Relaxed structures from a DFT study of chd adsorbed on Si-terminated hexagonal MoSi2(10-11)

They can include metastable forms and reference structures, such as a clean host or a free molecule. Learned potentials proposed many of the starting structures, and made any amorphous part.

A slab (C6H8Mo18Si42), relaxed in rev-vdW-DF2 with the first 27 atoms held:
74
Lattice="10.3614 0 0 -1.1248 10.3002 0 0 0 25" pbc="T T F"
Si 4.466 0.665 6
Si 9.451 2.389 6.018
Si 7.545 4.098 6
Si 2.169 5.822 6.018
Si 0.262 7.532 6
Si 5.248 9.255 6.018
Si 1.502 1.751 6.596
Si 4.58 5.184 6.596
Si 7.659 8.617 6.596
Si 7.383 1.099 7.139
Mo 5.476 2.832 7.148
Si 0.1 4.532 7.139
Mo 8.555 6.265 7.148
Si 3.179 7.965 7.139
Mo 1.273 9.699 7.148
Mo 9.818 0.487 7.717
Mo 2.536 3.92 7.717
Mo 5.614 7.354 7.717
Si 3.408 1.566 8.296
Mo 8.417 3.292 8.287
Si 6.487 4.999 8.296
Mo 1.134 6.726 8.287
Si -0.796 8.433 8.296
Mo 4.213 10.159 8.287
Si 0.491 2.657 8.839
Si 3.57 6.09 8.839
Si 6.649 9.524 8.839
Si 1.386 0.374 9.371
Si 6.349 2.086 9.42
Si 4.464 3.8 9.388
Si 9.452 5.544 9.426
Si 7.541 7.236 9.373
Si 2.162 8.989 9.429
Si 8.77 1.477 10.073
Si 1.483 4.911 10.077
Si 4.555 8.343 10.07
Mo 2.344 2.554 10.474
Si 7.377 4.24 10.511
Mo 5.407 5.969 10.54
Mo 8.496 9.422 10.478
Si 0.059 7.715 10.569
Si 4.28 0.785 10.655
Mo 6.729 0.198 11.143
Mo 2.465 7.075 11.15
Mo 9.793 3.63 11.189
Mo 5.265 3.028 11.629
Mo 8.345 6.487 11.61
Mo 1.049 9.922 11.587
Si 0.312 1.272 11.809
Si 3.358 4.682 11.828
Si 6.446 8.149 11.816
Si 7.689 2.376 12.223
Si 0.387 5.878 12.223
Si 3.434 9.244 12.469
Si 6.576 4.971 12.713
Si 4.447 6.915 12.718
Si 8.787 0.005 12.822
Si 3.161 1.718 12.807
Si 1.482 3.449 12.837
Si 9.408 8.595 12.829
C 3.678 9.425 14.452
H 4.533 0.18 14.62
H 1.669 8.564 14.563
H 2.366 6.354 14.706
C 4.51 6.776 14.658
H 4.863 5.778 14.956
C 5.037 9.14 14.971
C 5.451 7.86 15.081
C 2.624 8.494 15.109
C 3.082 7.02 15.213
H 5.696 9.97 15.238
H 6.455 7.604 15.426
H 2.433 8.889 16.12
H 3.1 6.713 16.272

A slab (C6H8Mo18Si42), relaxed in rev-vdW-DF2 with the first 27 atoms held:
74
Lattice="10.3614 0 0 -1.1248 10.3002 0 0 0 25" pbc="T T F"
Si 4.466 0.665 6
Si 9.451 2.389 6.018
Si 7.545 4.098 6
Si 2.169 5.822 6.018
Si 0.262 7.532 6
Si 5.248 9.255 6.018
Si 1.502 1.751 6.596
Si 4.58 5.184 6.596
Si 7.659 8.617 6.596
Si 7.383 1.099 7.139
Mo 5.476 2.832 7.148
Si 0.1 4.532 7.139
Mo 8.555 6.265 7.148
Si 3.179 7.965 7.139
Mo 1.273 9.699 7.148
Mo 9.818 0.487 7.717
Mo 2.536 3.92 7.717
Mo 5.614 7.354 7.717
Si 3.408 1.566 8.296
Mo 8.417 3.292 8.287
Si 6.487 4.999 8.296
Mo 1.134 6.726 8.287
Si -0.796 8.433 8.296
Mo 4.213 10.159 8.287
Si 0.491 2.657 8.839
Si 3.57 6.09 8.839
Si 6.649 9.524 8.839
Si 1.385 0.374 9.373
Si 6.354 2.088 9.426
Si 4.468 3.806 9.378
Si 9.443 5.541 9.423
Si 7.542 7.238 9.377
Si 2.162 8.987 9.418
Si 8.766 1.476 10.088
Si 1.478 4.904 10.065
Si 4.56 8.348 10.076
Mo 2.332 2.554 10.479
Si 7.368 4.254 10.523
Mo 8.497 9.427 10.476
Si 4.277 0.831 10.595
Mo 5.411 5.974 10.582
Si 0.061 7.714 10.572
Mo 2.457 7.077 11.129
Mo 6.712 0.181 11.211
Mo 9.788 3.621 11.18
Mo 5.263 3.03 11.607
Mo 8.352 6.468 11.602
Mo 1.059 9.921 11.604
Si 0.32 1.275 11.831
Si 3.352 4.687 11.79
Si 6.476 8.129 11.826
Si 7.646 2.462 12.24
Si 0.397 5.857 12.214
Si 3.437 9.251 12.261
Si 3.223 1.731 12.825
Si 1.506 3.453 12.84
Si 6.51 5.023 12.804
Si 4.401 6.991 12.759
Si 9.413 8.587 12.81
Si 7.649 10.296 12.824
H 3.803 5.434 14.538
C 4.569 6.23 14.52
C 5.962 5.585 14.62
H 5.242 9.042 14.891
H 5.917 4.618 15.16
C 6.989 6.48 15.224
H 8.014 6.097 15.258
H 3.286 7.688 15.504
C 4.283 7.237 15.644
C 6.735 7.717 15.683
C 5.363 8.318 15.724
H 7.565 8.321 16.062
H 4.256 6.686 16.601
H 5.238 8.911 16.645

A slab (C6H8Mo18Si42), relaxed in rev-vdW-DF2 with the first 27 atoms held:
74
Lattice="10.3614 0 0 -1.1248 10.3002 0 0 0 25" pbc="T T F"
Si 4.466 0.665 6
Si 9.451 2.389 6.018
Si 7.545 4.098 6
Si 2.169 5.822 6.018
Si 0.262 7.532 6
Si 5.248 9.255 6.018
Si 1.502 1.751 6.596
Si 4.58 5.184 6.596
Si 7.659 8.617 6.596
Si 7.383 1.099 7.139
Mo 5.476 2.832 7.148
Si 0.1 4.532 7.139
Mo 8.555 6.265 7.148
Si 3.179 7.965 7.139
Mo 1.273 9.699 7.148
Mo 9.818 0.487 7.717
Mo 2.536 3.92 7.717
Mo 5.614 7.354 7.717
Si 3.408 1.566 8.296
Mo 8.417 3.292 8.287
Si 6.487 4.999 8.296
Mo 1.134 6.726 8.287
Si -0.796 8.433 8.296
Mo 4.213 10.159 8.287
Si 0.491 2.657 8.839
Si 3.57 6.09 8.839
Si 6.649 9.524 8.839
Si 1.387 0.368 9.378
Si 6.365 2.12 9.417
Si 4.462 3.808 9.373
Si 9.431 5.518 9.424
Si 7.546 7.241 9.375
Si 2.165 8.974 9.423
Si 8.762 1.479 10.074
Si 1.482 4.909 10.089
Si 4.562 8.34 10.071
Mo 2.339 2.556 10.477
Mo 5.412 5.99 10.482
Si 0.086 7.684 10.516
Si 4.266 0.845 10.573
Si 7.36 4.262 10.592
Mo 8.495 9.406 10.583
Mo 6.661 0.212 11.136
Mo 9.794 3.606 11.22
Mo 2.504 7.055 11.174
Mo 5.265 3.054 11.601
Mo 8.338 6.456 11.593
Mo 1.067 9.9 11.616
Si 0.338 1.273 11.802
Si 3.4 4.712 11.831
Si 6.433 8.12 11.814
Si 0.355 5.91 12.246
Si 3.472 9.287 12.217
Si 7.64 2.389 12.256
Si 8.599 0.098 12.743
Si 3.259 1.73 12.81
Si 1.507 3.439 12.83
Si 6.295 5.156 12.823
Si 4.58 6.881 12.849
Si -0.759 8.447 12.806
C 8.819 8.711 14.577
C 7.881 9.934 14.58
H 8.203 7.8 14.664
H 0.966 10.102 14.861
H 6.903 9.688 15.038
C 9.587 0.856 15.221
H 8.943 1.742 15.256
H 0.195 7.882 15.587
C 0.475 0.925 15.71
C -0.496 8.735 15.698
C 0.279 10.052 15.732
H 0.832 1.874 16.12
H 0.925 10.095 16.624
H 9.346 8.6 16.664

A slab (C6H8Mo18Si42), relaxed in rev-vdW-DF2 with the first 27 atoms held:
74
Lattice="10.3614 0 0 -1.1248 10.3002 0 0 0 25" pbc="T T F"
Si 4.466 0.665 6
Si 9.451 2.389 6.018
Si 7.545 4.098 6
Si 2.169 5.822 6.018
Si 0.262 7.532 6
Si 5.248 9.255 6.018
Si 1.502 1.751 6.596
Si 4.58 5.184 6.596
Si 7.659 8.617 6.596
Si 7.383 1.099 7.139
Mo 5.476 2.832 7.148
Si 0.1 4.532 7.139
Mo 8.555 6.265 7.148
Si 3.179 7.965 7.139
Mo 1.273 9.699 7.148
Mo 9.818 0.487 7.717
Mo 2.536 3.92 7.717
Mo 5.614 7.354 7.717
Si 3.408 1.566 8.296
Mo 8.417 3.292 8.287
Si 6.487 4.999 8.296
Mo 1.134 6.726 8.287
Si -0.796 8.433 8.296
Mo 4.213 10.159 8.287
Si 0.491 2.657 8.839
Si 3.57 6.09 8.839
Si 6.649 9.524 8.839
Si 1.388 0.373 9.379
Si 6.367 2.106 9.419
Si 4.465 3.807 9.373
Si 9.444 5.552 9.419
Si 7.543 7.241 9.372
Si 2.151 8.957 9.424
Si 8.766 1.47 10.07
Si 1.485 4.909 10.071
Si 4.562 8.346 10.085
Si 4.285 0.821 10.519
Mo 5.42 5.995 10.476
Mo 8.489 9.419 10.478
Mo 2.328 2.534 10.604
Si 7.345 4.281 10.573
Si 0.073 7.703 10.587
Mo 9.746 3.643 11.132
Mo 6.707 0.193 11.181
Mo 2.505 7.055 11.192
Mo 5.272 3.032 11.589
Mo 8.336 6.489 11.605
Mo 1.062 9.897 11.597
Si 0.281 1.259 11.818
Si 3.389 4.69 11.828
Si 6.471 8.145 11.829
Si 7.674 2.427 12.208
Si 0.361 5.833 12.231
Si 3.441 9.306 12.23
Si 8.775 0.006 12.834
Si 3.504 1.555 12.832
Si 1.311 3.58 12.809
Si 6.314 5.15 12.818
Si 4.571 6.861 12.831
Si 9.379 8.595 12.824
C 1.142 3.333 14.732
C 3.336 1.645 14.795
H 4.387 3.551 14.751
H 0.239 3.935 14.938
H 4.155 0.956 15.067
C 0.936 1.91 15.111
H 2.563 4.954 15.12
C 2.012 1.098 15.173
H -0.073 1.543 15.312
H 1.909 0.036 15.405
C 3.62 3.053 15.366
C 2.357 3.932 15.477
H 4.061 2.927 16.368
H 2.062 4.019 16.536

A slab (C6H8Mo18Si42), relaxed in rev-vdW-DF2 with the first 27 atoms held:
74
Lattice="10.3614 0 0 -1.1248 10.3002 0 0 0 25" pbc="T T F"
Si 4.466 0.665 6
Si 9.451 2.389 6.018
Si 7.545 4.098 6
Si 2.169 5.822 6.018
Si 0.262 7.532 6
Si 5.248 9.255 6.018
Si 1.502 1.751 6.596
Si 4.58 5.184 6.596
Si 7.659 8.617 6.596
Si 7.383 1.099 7.139
Mo 5.476 2.832 7.148
Si 0.1 4.532 7.139
Mo 8.555 6.265 7.148
Si 3.179 7.965 7.139
Mo 1.273 9.699 7.148
Mo 9.818 0.487 7.717
Mo 2.536 3.92 7.717
Mo 5.614 7.354 7.717
Si 3.408 1.566 8.296
Mo 8.417 3.292 8.287
Si 6.487 4.999 8.296
Mo 1.134 6.726 8.287
Si -0.796 8.433 8.296
Mo 4.213 10.159 8.287
Si 0.491 2.657 8.839
Si 3.57 6.09 8.839
Si 6.649 9.524 8.839
Si 1.395 0.358 9.35
Si 6.368 2.125 9.409
Si 4.467 3.811 9.361
Si 7.542 7.224 9.397
Si 2.143 8.95 9.41
Si 9.441 5.549 9.454
Si 8.759 1.46 10.068
Si 1.496 4.902 10.054
Si 4.557 8.341 10.061
Mo 2.346 2.548 10.46
Mo 5.417 5.993 10.475
Si 4.279 0.835 10.551
Si 7.374 4.293 10.588
Mo 8.504 9.391 10.552
Si 0.041 7.677 10.802
Mo 6.68 0.218 11.128
Mo 2.521 7.071 11.117
Mo 9.804 3.588 11.189
Mo 5.252 3.046 11.587
Mo 1.091 9.955 11.596
Si 0.362 1.307 11.72
Mo 8.285 6.431 11.703
Si 3.366 4.713 11.846
Si 6.431 8.154 11.807
Si 7.645 2.454 12.224
Si 3.473 9.278 12.202
Si 0.454 5.724 12.322
Si 8.52 0.167 12.797
Si 3.302 1.721 12.803
Si 1.557 3.38 12.811
Si 6.151 5.113 12.796
Si 4.559 6.932 12.813
Si -0.869 9.306 12.968
H 1.46 7.846 14.009
H 8.66 5.035 14.226
C 0.292 6.015 14.227
C 9.158 6.005 14.172
C 8.411 7.161 14.298
H 7.332 7.087 14.443
H 0.644 5.1 14.726
C 9.096 8.433 14.662
C 0.967 7.268 14.809
H 8.398 9.106 15.178
H 1.771 6.956 15.495
C -0.017 8.191 15.52
H 0.472 9.149 15.76
H -0.35 7.744 16.475
